Relaxed structures from a DFT study of interstitial W in HfZrO4 (P-1)

They can include metastable forms and reference structures, such as a clean host or a free molecule. Learned potentials proposed many of the starting structures, and made any amorphous part.

A periodic cell (Hf12O48WZr12, charge +2), relaxed in r2SCAN:
73
Lattice="-6.0065 5.1987 -5.2178 -6.0416 -5.2094 -5.2139 -3.3502 0.0228 10.493" pbc="T T T"
O -8.6 -0.974 -7.092
Zr -10.244 0.221 -6.685
Hf -7.41 -2.423 -6.304
Hf -7.301 2.763 -6.149
O -8.989 1.612 -5.894
O -10.88 -1.28 -5.329
O -6.317 -3.936 -5.101
O -11.373 1.281 -5.083
O -6.221 1.269 -5.049
O -8.163 -1.718 -4.441
O -8.163 3.555 -4.432
Hf -4.85 -2.777 -4.173
Hf -9.839 -2.834 -4.106
Hf -9.825 2.379 -4.095
Zr -12.016 -0.207 -3.673
Zr -6.97 -0.219 -3.692
O -8.637 0.92 -3.34
O -10.468 -1.357 -2.696
O -5.404 -1.349 -2.733
O -5.308 3.867 -2.716
O -5.782 -3.871 -2.495
O -10.964 1.346 -2.452
O -5.812 1.338 -2.466
O -2.646 -1.186 -2.032
O -12.816 -0.945 -1.81
O -7.685 -0.915 -1.793
O -7.653 4.277 -1.791
Zr -14.49 0.199 -1.466
Zr -9.359 0.21 -1.475
Zr -4.258 0.187 -1.514
Hf -6.47 -2.394 -1.079
Hf -6.401 2.823 -1.101
O -8.129 -3.519 -0.759
O -8.122 1.705 -0.771
O -2.988 1.59 -0.727
O -10.026 -1.306 -0.089
O -4.882 -1.301 -0.103
O -5.356 1.282 0.12
O -10.494 1.245 0.242
O -12.391 -1.684 0.788
O -7.208 -1.72 0.784
O -7.149 3.524 0.771
Hf -8.871 -2.818 1.099
Hf -8.712 2.341 1.084
Zr -5.983 -0.232 1.52
Zr -0.902 -0.209 1.546
Zr -11.104 -0.356 1.558
W -11.243 2.637 1.71
O -7.752 -4.319 1.861
O -7.681 0.864 1.887
O -2.591 0.935 1.9
O -12.705 1.159 1.892
O -9.57 -1.394 2.529
O -4.428 -1.346 2.558
O -9.632 3.769 2.56
O -4.93 1.34 2.74
O -10.062 -3.856 2.78
O -10.06 1.279 2.837
O -6.817 -0.962 3.337
Zr -3.328 0.228 3.718
Zr -8.442 0.2 3.771
Hf -5.663 -2.379 4.108
Hf -5.563 2.813 4.136
O -7.305 -3.533 4.517
O -7.236 1.672 4.513
O -9.221 -1.28 5.132
O -9.11 3.955 5.197
O -4.197 -1.413 5.317
O -4.408 1.306 5.312
O -6.625 -1.46 5.874
Hf -8.038 2.422 6.374
Zr -5.154 0.007 6.783
O -6.832 1.037 7.187

A periodic cell (Hf12O48WZr12, charge +2), relaxed in r2SCAN:
73
Lattice="-6.0065 5.1987 -5.2178 -6.0416 -5.2094 -5.2139 -3.3502 0.0228 10.493" pbc="T T T"
O -8.536 -0.955 -7.061
Zr -10.191 0.222 -6.656
Hf -7.382 -2.411 -6.294
Hf -7.394 2.786 -6.31
O -9.018 1.647 -5.892
O -10.933 -1.284 -5.322
O -6.199 -3.997 -5.119
O -6.266 1.241 -5.086
O -11.418 1.293 -5.122
O -8.186 3.441 -4.455
O -8.151 -1.723 -4.43
Hf -9.878 -2.792 -4.107
Hf -4.747 2.257 -4.115
Hf -9.876 2.38 -4.089
Zr -12.055 -0.214 -3.688
Zr -7.003 -0.219 -3.672
O -8.672 0.905 -3.349
O -5.317 3.837 -2.81
O -5.653 -3.988 -2.672
O -10.493 -1.337 -2.693
O -5.41 -1.333 -2.655
O -10.987 1.348 -2.45
O -5.835 1.346 -2.466
O -12.862 -0.971 -1.86
O -2.567 -0.952 -1.845
O -7.719 -0.919 -1.797
O -7.683 4.295 -1.779
Zr -14.57 0.2 -1.626
Zr -9.385 0.231 -1.468
Zr -4.243 0.224 -1.468
Hf -6.482 2.815 -1.062
Hf -6.503 -2.367 -1.045
O -8.171 -3.5 -0.764
O -8.144 1.709 -0.744
O -3.006 1.676 -0.736
O -10.103 -1.276 -0.06
O -4.915 -1.283 -0.079
O -5.372 1.294 0.141
O -10.446 1.308 0.177
O -7.27 -1.657 0.74
O -12.542 -1.468 0.83
O -7.229 3.526 0.783
W -13.965 0.03 1.003
Hf -8.948 -2.783 1.099
Hf -8.891 2.411 1.125
Zr -1.12 -0.264 1.548
Zr -6.031 -0.216 1.544
Zr -11.015 -0.152 1.617
O -7.716 -4.202 1.856
O -7.714 0.932 1.883
O -2.689 0.952 1.876
O -12.6 1.178 2.052
O -9.534 -1.332 2.543
O -4.462 -1.339 2.536
O -9.604 3.868 2.491
O -10.116 -3.803 2.737
O -9.997 1.361 2.812
O -4.986 1.377 2.775
O -6.823 -1.009 3.387
Zr -8.435 0.226 3.765
Zr -3.402 0.245 3.763
Hf -5.587 2.845 4.131
Hf -5.576 -2.398 4.185
O -7.227 1.688 4.556
O -7.188 -3.718 4.704
O -4.031 -1.273 5.128
O -9.154 3.891 5.126
O -9.172 -1.268 5.164
O -4.486 1.325 5.369
O -6.381 -1.557 5.952
Hf -8.041 -2.565 6.365
Zr -5.143 -0.175 6.765
O -6.836 0.954 7.143

A periodic cell (Hf12O48WZr12, charge +2), relaxed in r2SCAN:
73
Lattice="-6.0065 5.1987 -5.2178 -6.0416 -5.2094 -5.2139 -3.3502 0.0228 10.493" pbc="T T T"
O -8.522 -0.875 -7.027
Zr -10.223 0.2 -6.682
Hf -7.357 -2.342 -6.333
Hf -7.349 2.812 -6.308
O -9.058 1.736 -5.99
O -10.974 -1.263 -5.309
O -6.212 1.354 -5.111
O -11.317 1.301 -4.99
O -6.5 -3.726 -4.798
O -8.247 -1.572 -4.467
O -8.058 3.41 -4.408
Hf -9.946 -2.766 -4.12
Hf -9.774 2.41 -4.042
Zr -12.07 -0.211 -3.68
Zr -6.896 -0.079 -3.688
Zr -6.875 4.845 -3.661
O -8.622 0.937 -3.335
W -7.375 -2.78 -3.044
O -5.521 -1.502 -2.676
O -10.531 -1.326 -2.692
O -5.3 3.763 -2.69
O -5.809 1.303 -2.455
O -5.838 -3.996 -2.359
O -10.974 1.364 -2.418
O -7.76 -1.02 -1.866
O -12.795 -0.872 -1.77
O -2.522 -0.882 -1.8
O -7.674 4.257 -1.801
Zr -14.471 0.195 -1.519
Zr -9.399 0.226 -1.476
Zr -4.179 0.283 -1.45
O -8.064 -3.448 -1.027
Hf -6.477 2.79 -1.047
Hf -6.304 -2.367 -0.801
O -3.065 1.806 -0.793
O -8.168 1.678 -0.734
O -10.011 -1.267 -0.063
O -4.794 -1.186 0.008
O -5.415 1.301 0.147
O -10.523 1.304 0.172
O -12.327 -1.71 0.849
O -7.231 3.486 0.823
O -7.236 -1.681 0.88
Hf -8.928 2.391 1.132
Hf -8.965 -2.742 1.16
Zr -11.153 -0.178 1.561
Zr -6.008 -0.156 1.617
O -2.676 0.822 1.699
O -7.797 -4.299 1.769
O -12.898 0.882 1.873
O -7.742 0.918 1.877
O -9.572 -1.335 2.545
O -9.563 3.87 2.54
O -4.434 -1.339 2.582
O -10.07 -3.818 2.835
O -10.065 1.371 2.784
O -4.925 1.366 2.785
O -6.757 -0.864 3.49
Zr -3.352 0.202 3.746
Zr -8.464 0.268 3.776
Hf -5.591 -2.371 4.188
Hf -5.545 2.843 4.176
O -7.399 -3.442 4.481
O -7.234 1.754 4.482
O -4.027 -1.26 5.156
O -9.176 -1.207 5.174
O -9.113 4.036 5.161
O -4.378 1.315 5.378
O -6.338 -1.697 6.083
Hf -7.991 -2.797 6.374
Hf -7.973 2.414 6.363
Zr -5.12 -0.195 6.788
O -6.852 0.9 7.092

A periodic cell (Hf24O96WZr24), relaxed in r2SCAN:
145
Lattice="4.2063 -10.4216 -5.2528 -4.2767 -10.3946 5.2606 -6.9153 -0.0147 -10.4522" pbc="T T T"
Zr -3.634 -10.699 -14.176
O -2.508 -8.998 -12.961
O -4.378 -11.375 -12.268
O -4.191 -6.12 -12.318
Zr -0.922 -10.236 -11.979
Hf -3.167 -12.839 -11.502
Hf -3.211 -7.656 -11.486
O -4.887 -8.713 -11.22
O -4.859 -14.067 -11.129
O -6.698 -16.988 -10.659
O -6.753 -11.682 -10.566
O -1.609 -11.713 -10.579
O -6.686 -6.496 -10.554
O -6.681 -1.337 -10.56
O -2.07 -9.171 -10.345
W -4.957 -15.894 -9.98
O -3.974 -12.142 -9.683
O -3.922 -6.968 -9.624
Hf -5.656 -18.597 -9.368
Hf -5.748 -13.249 -9.378
Hf -0.501 -8.052 -9.398
Hf -5.602 -2.839 -9.354
Hf -5.66 -8.032 -9.325
Zr -7.756 -15.771 -9.003
Zr -2.567 -15.797 -8.886
Zr -2.755 -10.668 -8.945
Zr -7.877 -10.641 -8.918
Zr -7.835 -5.4 -8.904
Zr -2.705 -5.437 -8.943
O 0.678 -9.552 -8.698
O -4.278 -14.569 -8.553
O -4.469 -9.539 -8.645
O -4.449 -4.363 -8.648
O -5.97 -16.801 -8.228
O -1.141 -11.757 -7.977
O -1.127 -6.578 -7.995
O -6.309 -11.755 -7.924
O -6.312 -6.561 -7.914
O -6.257 -1.379 -7.928
O -6.759 -14.246 -7.694
O -1.551 -14.228 -7.718
O -1.625 -9.065 -7.736
O -6.766 -9.048 -7.695
O -6.759 -3.869 -7.686
O 1.695 -11.298 -7.052
O -3.384 -16.438 -6.971
O -8.607 -11.318 -7.001
O -3.452 -11.304 -7.027
O -3.413 -6.087 -7.019
Zr -0.039 -10.195 -6.777
O -8.634 -6.073 -6.818
Zr -5.139 -15.373 -6.698
Zr -5.174 -10.202 -6.735
Zr -5.138 -4.981 -6.711
Hf -2.289 -18.018 -6.334
Hf -7.406 -12.8 -6.286
Hf -2.262 -12.799 -6.325
Hf -7.362 -7.623 -6.259
Hf -2.25 -7.608 -6.319
O -4.032 -19.081 -6.057
O 1.158 -8.678 -6.064
O -9.106 -13.908 -5.985
O -3.976 -13.859 -6.004
O -9.094 -8.716 -5.998
O -3.962 -8.688 -6.037
O -3.916 -3.467 -6.034
O -5.881 -16.913 -5.379
O -0.729 -16.896 -5.352
O -0.705 -11.688 -5.366
O -0.665 -6.49 -5.359
O -5.832 -11.703 -5.315
O -5.758 -6.506 -5.332
O -1.183 -14.345 -5.164
O -6.295 -14.346 -5.089
O -6.289 -9.159 -5.104
O -1.141 -9.127 -5.119
O -6.176 -3.884 -5.091
O -1.146 -3.935 -5.105
O 2.091 -12.14 -4.465
O -3.064 -17.385 -4.429
O -8.141 -12.192 -4.374
O -3.007 -12.151 -4.404
O -2.978 -6.963 -4.414
O -2.961 -1.739 -4.415
Hf 0.351 -13.197 -4.196
Hf 0.454 -8.009 -4.156
O -8.023 -7.179 -4.24
Hf -4.74 -13.213 -4.118
Hf -4.722 -8.021 -4.134
Hf -4.659 -2.803 -4.119
Zr -1.906 -15.836 -3.779
Zr -6.949 -10.655 -3.677
Zr -1.836 -10.599 -3.717
Zr -1.787 -5.442 -3.71
O -3.627 -14.772 -3.46
O 1.556 -14.687 -3.449
O -8.744 -9.681 -3.413
O -3.568 -9.528 -3.431
O 1.596 -9.526 -3.418
O -3.517 -4.355 -3.436
O -0.328 -16.968 -2.8
O -5.365 -11.766 -2.701
O -0.241 -11.731 -2.75
O -5.246 -6.624 -2.666
O -0.178 -6.565 -2.736
O -0.882 -14.169 -2.631
O -0.77 -19.461 -2.505
O -5.892 -14.256 -2.476
O -5.892 -9.074 -2.49
O -0.721 -9.035 -2.49
O -0.676 -3.865 -2.487
O -2.567 -16.463 -1.807
O -2.561 -11.205 -1.801
O -2.477 -6.063 -1.769
Zr 0.616 -15.37 -1.695
O -7.668 -11.282 -1.739
Zr 0.933 -5.001 -1.555
Zr -4.303 -15.385 -1.506
Zr -4.289 -10.161 -1.5
Zr 0.829 -10.201 -1.517
Zr -4.229 -4.996 -1.496
Hf -1.423 -18.001 -1.098
Hf -6.486 -12.795 -1.053
Hf -1.431 -12.755 -1.134
Hf -1.341 -7.585 -1.067
Hf -1.334 -2.399 -1.097
O -3.181 -13.803 -0.851
O -3.079 -8.636 -0.787
O -3.055 -3.455 -0.806
O -4.939 -11.655 -0.086
O -0.533 -14.225 -0.019
O -0.334 -19.614 0.106
O -5.408 -9.107 0.131
O -0.292 -9.119 0.138
O -0.251 -3.947 0.131
O -2.101 -17.341 0.789
O -2.173 -12.091 0.791
O -2.107 -6.915 0.867
Hf -3.839 -13.219 1.104
Hf -3.837 -8.009 1.096
Zr -6.058 -10.612 1.545
O -2.644 -14.692 1.815
O -2.674 -9.513 1.827
O -4.488 -11.761 2.526
Zr -3.408 -10.198 3.727

A periodic cell (Hf12O48WZr12), relaxed in r2SCAN:
73
Lattice="-6.0065 5.1987 -5.2178 -6.0416 -5.2094 -5.2139 -3.3502 0.0228 10.493" pbc="T T T"
O -8.585 -0.953 -7.05
Zr -10.25 0.236 -6.69
Hf -7.383 -2.406 -6.299
Hf -7.307 2.753 -6.112
O -9.021 1.62 -5.857
O -10.89 -1.254 -5.31
O -6.298 -3.91 -5.101
O -11.399 1.306 -5.054
O -6.195 1.284 -4.998
O -8.153 -1.698 -4.42
O -8.145 3.544 -4.37
Hf -9.84 -2.808 -4.109
Hf -9.848 2.409 -4.062
Zr -12.028 -0.185 -3.655
Zr -6.961 -0.204 -3.676
O -8.649 0.926 -3.337
O -10.464 -1.323 -2.685
O -5.401 -1.318 -2.719
O -5.284 3.866 -2.699
O -5.801 -3.828 -2.462
O -10.957 1.393 -2.41
O -5.801 1.363 -2.443
O -2.648 -1.126 -1.938
O -12.799 -0.884 -1.766
O -7.676 -0.874 -1.766
O -7.584 4.356 -1.786
Zr -9.367 0.245 -1.46
Zr -4.229 0.212 -1.514
Zr -14.482 0.257 -1.432
Hf -6.463 -2.36 -1.065
Hf -6.415 2.851 -1.079
O -8.137 -3.46 -0.755
O -8.155 1.767 -0.795
O -3.003 1.656 -0.742
O -10.01 -1.269 -0.077
O -4.896 -1.271 -0.096
O -5.363 1.31 0.135
O -10.525 1.274 0.264
O -12.352 -1.717 0.818
O -7.224 -1.696 0.815
O -7.162 3.545 0.8
Hf -8.854 2.458 1.048
Hf -8.896 -2.804 1.119
Zr -6.032 -0.187 1.531
Zr -0.869 -0.184 1.549
Zr -11.11 -0.319 1.583
O -12.865 0.932 1.8
O -7.766 0.926 1.848
O -2.576 0.953 1.827
O -7.773 -4.316 1.858
W -11.391 2.526 1.922
O -4.45 -1.302 2.511
O -9.555 -1.406 2.555
O -9.666 3.774 2.575
O -4.933 1.393 2.732
O -10.071 -3.862 2.792
O -10.086 1.23 2.938
O -6.767 -0.876 3.388
Zr -3.317 0.283 3.702
Zr -8.441 0.23 3.775
Hf -5.563 -2.292 4.226
Hf -5.557 2.84 4.159
O -7.298 -3.424 4.473
O -7.249 1.727 4.499
O -3.9 -1.174 5.037
O -9.221 -1.246 5.143
O -9.09 3.98 5.215
O -4.429 1.361 5.323
O -6.589 -1.391 5.908
Hf -8.122 -2.718 6.325
Hf -7.997 2.42 6.405
Zr -5.092 -0.091 6.734
O -6.799 1.006 7.169

A periodic cell (Hf12O48WZr12, charge +6), relaxed in r2SCAN:
73
Lattice="-6.0065 5.1987 -5.2178 -6.0416 -5.2094 -5.2139 -3.3502 0.0228 10.493" pbc="T T T"
O -8.58 -0.847 -7.075
Zr -10.365 0.054 -6.672
Hf -7.481 -2.391 -6.343
O -9.092 1.831 -6.271
Hf -6.942 2.912 -5.862
O -10.94 -1.319 -5.284
O -6.408 -3.944 -5.173
O -11.311 1.27 -5.103
O -6.188 1.289 -5.04
O -8.128 -1.769 -4.429
O -8.089 3.49 -4.403
Hf -5.055 -2.781 -4.285
Hf -9.854 -2.83 -4.102
Hf -9.882 2.442 -4.075
Zr -12.028 -0.215 -3.671
Zr -6.99 -0.223 -3.676
O -8.675 0.896 -3.5
O -5.325 -1.41 -2.729
O -10.464 -1.349 -2.704
O -5.291 3.82 -2.653
O -5.83 -3.883 -2.522
O -5.793 1.321 -2.473
O -10.951 1.371 -2.458
O -2.563 -1.14 -1.855
O -7.627 -0.859 -1.788
O -12.768 -0.848 -1.751
O -7.629 4.324 -1.754
Zr -9.359 0.198 -1.52
Zr -4.323 0.204 -1.468
Zr -14.417 0.305 -1.487
Hf -6.46 -2.392 -1.064
Hf -6.465 2.781 -1.075
O -8.147 -3.469 -0.774
O -3.095 1.695 -0.834
O -8.222 1.76 -0.805
O -9.991 -1.275 -0.113
O -4.872 -1.281 -0.082
O -5.413 1.266 0.134
O -10.564 1.318 0.245
O -7.174 -1.72 0.837
O -7.187 3.479 0.823
O -12.283 -1.779 0.874
Hf -8.832 2.441 1.039
Hf -8.856 -2.777 1.084
Zr -11.048 -0.381 1.48
Zr -6.031 -0.18 1.55
Zr -0.919 -0.147 1.644
O -7.761 -4.314 1.839
O -2.646 0.88 1.829
O -12.88 1.042 1.839
O -7.871 0.868 1.881
O -4.464 -1.351 2.533
O -9.564 -1.332 2.534
W -11.855 2.42 2.522
O -9.677 3.776 2.592
O -10.077 -3.831 2.742
O -4.961 1.36 2.741
O -10.301 1.433 2.817
O -6.709 -0.848 3.569
Zr -3.346 0.247 3.731
Zr -8.364 0.187 3.783
Hf -5.527 -2.413 4.141
Hf -5.562 2.824 4.113
O -7.329 -3.385 4.519
O -7.313 1.796 4.489
O -9.22 -1.244 5.133
O -4.067 -1.242 5.173
O -4.436 1.35 5.321
O -8.921 4.073 5.327
O -6.339 -1.795 6.223
Hf -7.89 2.358 6.474
Zr -4.996 0.014 6.74
O -6.812 0.793 7.097

A periodic cell (Hf12O48WZr12, charge +6), relaxed in r2SCAN:
73
Lattice="-6.0065 5.1987 -5.2178 -6.0416 -5.2094 -5.2139 -3.3502 0.0228 10.493" pbc="T T T"
O -8.587 -0.953 -6.978
Zr -10.433 0.344 -6.858
Hf -7.322 2.907 -6.257
O -8.986 1.586 -5.862
O -10.833 -1.154 -5.255
Zr -7.801 -0.035 -5.343
O -6.214 -3.964 -5.127
O -11.408 1.344 -5.108
O -8.059 -1.716 -4.393
O -6.324 1.121 -4.441
O -8.144 3.489 -4.408
Hf -9.886 2.473 -4.078
Hf -9.784 -2.804 -4.016
Zr -12.02 -0.182 -3.639
O -8.618 0.729 -3.466
O -5.293 3.989 -2.707
O -5.827 -3.629 -2.552
O -10.456 -1.343 -2.634
O -5.557 -0.923 -2.612
W -6.898 0.413 -2.65
O -10.894 1.352 -2.44
O -5.497 1.597 -2.228
O -2.536 -1.008 -1.857
O -12.768 -0.978 -1.796
O -7.822 -0.973 -1.753
O -7.576 4.348 -1.759
Zr -9.568 0.107 -1.386
Zr -14.386 0.168 -1.418
Zr -4.031 0.238 -1.356
O -7.751 1.437 -1.232
Hf -6.506 -2.399 -0.982
Hf -6.299 3.032 -0.961
O -8.162 -3.486 -0.726
O -2.926 1.705 -0.655
O -4.856 -1.289 -0.066
O -10.094 -1.301 -0.047
O -10.307 1.309 0.248
O -5.281 1.336 0.225
O -7.243 -1.654 0.807
O -7.213 3.488 0.787
O -12.364 -1.632 0.865
Hf -8.895 -2.84 1.141
Hf -8.863 2.497 1.229
Zr -5.982 -0.174 1.525
Zr -0.94 -0.198 1.519
Zr -11.131 -0.211 1.613
O -7.786 0.908 1.845
O -7.679 -4.286 1.911
O -2.601 0.907 1.883
O -12.807 1.056 1.937
O -9.635 -1.433 2.491
O -4.397 -1.336 2.551
O -9.561 3.746 2.6
O -9.984 -4.001 2.766
O -4.929 1.35 2.81
O -10.122 1.133 3.297
O -6.687 -0.971 3.364
Zr -8.279 0.114 3.736
Zr -3.333 0.227 3.771
Hf -10.601 -2.624 4.099
Hf -5.525 -2.366 4.204
Hf -5.575 2.754 4.208
O -7.199 -3.526 4.557
O -7.34 1.692 4.601
O -9.214 -1.281 4.985
O -3.95 -1.313 5.178
O -9.126 3.871 5.207
O -4.458 1.279 5.396
O -6.419 -1.574 5.971
Hf -8.05 -2.728 6.273
Hf -7.9 2.461 6.446
Zr -5.121 -0.201 6.758
O -6.729 0.989 7.218

A periodic cell (Hf12O48WZr12, charge +1, atomic moments summing to 0.9 μB), relaxed in r2SCAN:
73
Lattice="-6.0065 5.1987 -5.2178 -6.0416 -5.2094 -5.2139 -3.3502 0.0228 10.493" pbc="T T T"
O -8.589 -0.979 -7.07
Zr -10.255 0.205 -6.699
Hf -7.389 -2.432 -6.306
Hf -7.274 2.753 -6.102
O -9.008 1.613 -5.913
O -10.894 -1.285 -5.321
O -6.296 -3.932 -5.105
O -11.387 1.276 -5.075
O -6.194 1.262 -5.011
O -8.15 -1.727 -4.432
O -8.145 3.526 -4.385
Hf -9.834 -2.838 -4.108
Hf -9.834 2.379 -4.099
Zr -12.025 -0.218 -3.671
Zr -6.958 -0.229 -3.689
O -8.647 0.899 -3.36
O -10.465 -1.355 -2.696
O -5.392 -1.348 -2.74
O -5.298 3.848 -2.706
O -5.801 -3.858 -2.478
O -5.806 1.335 -2.451
O -10.957 1.355 -2.435
O -2.631 -1.14 -1.954
O -12.804 -0.921 -1.788
O -7.676 -0.901 -1.783
O -7.614 4.312 -1.785
Zr -14.477 0.229 -1.451
Zr -9.359 0.213 -1.48
Zr -4.237 0.188 -1.517
Hf -6.468 -2.394 -1.082
Hf -6.415 2.821 -1.091
O -8.146 -3.496 -0.767
O -8.162 1.732 -0.792
O -2.998 1.619 -0.741
O -10.018 -1.276 -0.086
O -4.895 -1.299 -0.117
O -5.361 1.285 0.125
O -10.542 1.301 0.274
O -12.354 -1.736 0.805
O -7.217 -1.724 0.795
O -7.167 3.513 0.787
Hf -8.887 -2.826 1.107
Hf -8.804 2.392 1.063
Zr -6.016 -0.213 1.504
Zr -0.882 -0.203 1.548
Zr -11.114 -0.354 1.569
O -7.763 -4.335 1.846
O -12.851 0.938 1.785
O -7.743 0.886 1.847
O -2.587 0.92 1.849
W -11.391 2.508 1.914
O -9.562 -1.422 2.539
O -4.453 -1.341 2.493
O -9.668 3.747 2.535
O -4.932 1.35 2.734
O -10.068 -3.882 2.786
O -10.073 1.223 2.916
O -6.783 -0.916 3.355
Zr -3.328 0.231 3.717
Zr -8.444 0.206 3.771
Hf -5.598 -2.33 4.11
Hf -5.558 2.811 4.142
O -7.303 -3.457 4.459
O -7.246 1.693 4.495
O -9.211 -1.271 5.133
O -4.031 -1.257 5.085
O -9.078 3.969 5.206
O -4.425 1.333 5.322
O -6.551 -1.456 5.883
Hf -8.144 -2.748 6.311
Hf -8.008 2.407 6.395
Zr -5.12 -0.066 6.75
O -6.813 0.994 7.165

A periodic cell (Hf12O48WZr12, charge +1, atomic moments summing to 0.9 μB), relaxed in r2SCAN:
73
Lattice="-6.0065 5.1987 -5.2178 -6.0416 -5.2094 -5.2139 -3.3502 0.0228 10.493" pbc="T T T"
W -9.019 2.565 -7.797
O -8.552 -0.874 -7.03
Zr -10.288 0.191 -6.753
Hf -7.427 -2.407 -6.335
Hf -7.137 2.809 -6.072
O -8.925 1.659 -5.898
O -10.932 -1.288 -5.256
O -6.391 -4.003 -5.187
O -11.354 1.279 -5.092
O -6.172 1.246 -5.045
O -8.089 -1.788 -4.37
O -8.046 3.403 -4.291
Hf -9.833 -2.825 -4.08
Hf -9.81 2.373 -4.061
Zr -12.033 -0.249 -3.65
Zr -6.933 -0.231 -3.66
O -8.623 0.827 -3.388
O -5.073 -1.471 -2.653
O -10.423 -1.375 -2.662
O -5.31 3.796 -2.634
O -5.958 -3.885 -2.529
O -10.916 1.341 -2.461
O -5.804 1.31 -2.446
O -7.521 -0.878 -1.762
O -12.714 -0.858 -1.714
O -7.627 4.319 -1.71
O -2.415 -0.819 -1.619
Zr -14.488 0.195 -1.484
Zr -9.338 0.191 -1.46
Zr -4.253 0.217 -1.432
Hf -6.429 -2.446 -1.026
Hf -6.449 2.798 -1.022
O -8.182 -3.459 -0.774
O -8.18 1.723 -0.754
O -3.103 1.782 -0.801
O -9.992 -1.291 -0.063
O -4.857 -1.297 -0.028
O -10.521 1.266 0.136
O -5.388 1.26 0.171
O -12.277 -1.817 0.906
O -7.198 -1.755 0.864
O -7.2 3.431 0.879
Hf -8.928 -2.828 1.128
Hf -8.947 2.415 1.13
Zr -11.128 -0.249 1.538
Zr -6.043 -0.221 1.57
Zr -0.892 -0.225 1.59
O -12.969 0.782 1.719
O -7.756 -4.351 1.815
O -2.668 0.827 1.819
O -7.857 0.848 1.868
O -4.466 -1.371 2.565
O -9.574 -1.345 2.557
O -9.434 3.854 2.634
O -10.072 -3.831 2.742
O -4.956 1.349 2.77
O -10.299 1.43 2.764
O -6.758 -0.853 3.502
Zr -8.454 0.207 3.768
Zr -3.347 0.219 3.757
Hf -5.574 -2.403 4.169
Hf -5.549 2.797 4.186
O -7.341 -3.429 4.392
O -7.294 1.762 4.474
O -9.207 -1.275 5.156
O -4.027 -1.306 5.2
O -8.991 3.974 5.292
O -4.45 1.257 5.367
O -6.444 -1.706 6.013
Hf -8.246 -2.843 6.18
Hf -7.954 2.375 6.443
Zr -5.09 -0.215 6.856
O -6.83 0.837 7.129

A periodic cell (Hf12O48WZr12, charge +3, atomic moments summing to 0.9 μB), relaxed in r2SCAN:
73
Lattice="-6.0065 5.1987 -5.2178 -6.0416 -5.2094 -5.2139 -3.3502 0.0228 10.493" pbc="T T T"
O -8.588 -0.951 -7.045
Zr -10.314 0.047 -6.67
Hf -7.433 -2.418 -6.341
Hf -7.199 2.76 -6.223
O -8.953 1.573 -5.962
O -10.985 -1.39 -5.27
O -6.39 -4.029 -5.168
O -11.365 1.191 -5.059
O -6.222 1.263 -5.061
O -8.136 -1.751 -4.395
O -8.098 3.414 -4.397
Hf -9.846 -2.832 -4.065
Hf -9.842 2.328 -4.066
Zr -12.082 -0.266 -3.655
Zr -6.971 -0.22 -3.697
O -8.659 0.869 -3.37
O -5.265 -1.199 -2.845
O -10.471 -1.365 -2.668
O -5.346 3.906 -2.706
O -5.666 -3.671 -2.461
O -5.845 1.428 -2.466
O -10.961 1.342 -2.438
W -3.749 -2.44 -2.216
O -12.796 -0.898 -1.755
O -7.618 -0.883 -1.771
O -7.657 4.314 -1.765
O -2.499 -0.873 -1.723
Zr -14.525 0.169 -1.51
Zr -9.39 0.187 -1.456
Zr -4.299 0.366 -1.498
Hf -6.596 -2.422 -1.012
Hf -6.547 2.803 -1.031
O -3.087 1.758 -0.754
O -8.221 -3.503 -0.734
O -8.218 1.706 -0.729
O -4.667 -1.565 -0.465
O -10.011 -1.288 -0.052
O -5.383 1.153 0.175
O -10.541 1.276 0.171
O -7.127 -1.757 0.865
O -12.369 -1.661 0.853
O -7.27 3.454 0.851
Hf -8.972 2.384 1.149
Hf -8.956 -2.815 1.158
Zr -0.972 -0.278 1.514
Zr -11.14 -0.214 1.587
Zr -6.095 -0.169 1.662
O -7.788 -4.333 1.835
O -7.776 0.884 1.893
O -2.617 0.888 1.865
O -12.825 1.032 1.977
O -4.476 -1.367 2.471
O -9.582 -1.348 2.538
O -9.583 3.86 2.558
O -10.107 -3.85 2.748
O -10.043 1.352 2.812
O -4.946 1.352 2.789
O -6.739 -0.869 3.59
Zr -8.479 0.235 3.799
Zr -3.39 0.206 3.75
Hf -5.567 -2.451 4.162
Hf -5.57 2.835 4.197
O -7.314 -3.481 4.422
O -7.28 1.75 4.508
O -9.236 -1.279 5.1
O -4.107 -1.291 5.159
O -9.085 3.921 5.19
O -4.476 1.291 5.385
Hf -8.252 -2.81 6.092
O -6.416 -1.79 6.348
Hf -8.005 2.437 6.387
Zr -5.131 -0.158 6.778
O -6.821 0.965 7.133
